Relaxed crystal structures

Cs2Co2O5 (Cmce), relaxed in r2SCAN+U:
{"group": "Cmce", "cell": {"a": 5.999, "b": 15.79, "c": 7.88}, "sites": [["Cs", "8f", 0, 0.1447, 0.5946], ["Co", "8f", 0, 0.0944, 0.124], ["O", "4a", 0, 0, 0], ["O", "8e", 0.25, 0.0957, 0.25], ["O", "8f", 0, 0.177, 0.9831]]}

CsCoO2 (P212121), relaxed in r2SCAN+U:
{"group": "P2_12_12_1", "cell": {"a": 5.833, "b": 5.901, "c": 8.364}, "sites": [["Cs", "4a", 0.0093, 0.2029, 0.1249], ["Co", "4a", 0.0069, 0.2325, 0.6249], ["O", "4a", 0.0573, 0.0173, 0.7715], ["O", "4a", 0.2022, 0.6944, 0.03]]}
